Relaxed crystal structures

K2BeS2 (Ibam), relaxed in r2SCAN+rVV10:
{"group": "Ibam", "cell": {"a": 6.5, "b": 12.354, "c": 5.745}, "sites": [["K", "8j", 0.1666, 0.3535, 0], ["Be", "4a", 0, 0, 0.25], ["S", "8j", 0.1714, 0.0949, 0]]}

KTlS (P21/m), relaxed in r2SCAN+rVV10:
{"group": "P2_1/m", "cell": {"a": 6.059, "b": 4.469, "c": 7.441, "beta": 114.06}, "sites": [["K", "2e", 0.2156, 0.25, 0.4118], ["Tl", "2e", 0.2165, 0.25, 0.9252], ["S", "2e", 0.6406, 0.25, 0.2654]]}

RbKS (F-43m), relaxed in r2SCAN+rVV10:
{"group": "F-43m", "cell": {"a": 7.547}, "sites": [["S", "4a", 0, 0, 0], ["K", "4c", 0.25, 0.25, 0.25], ["Rb", "4d", 0.75, 0.75, 0.75]]}

KLiS (P4/nmm), relaxed in r2SCAN+rVV10:
{"group": "P4/nmm", "origin": 2, "cell": {"a": 4.287, "c": 6.908}, "sites": [["K", "2c", 0.25, 0.25, 0.3417], ["Li", "2a", 0.75, 0.25, 0], ["S", "2c", 0.25, 0.25, 0.8112]]}
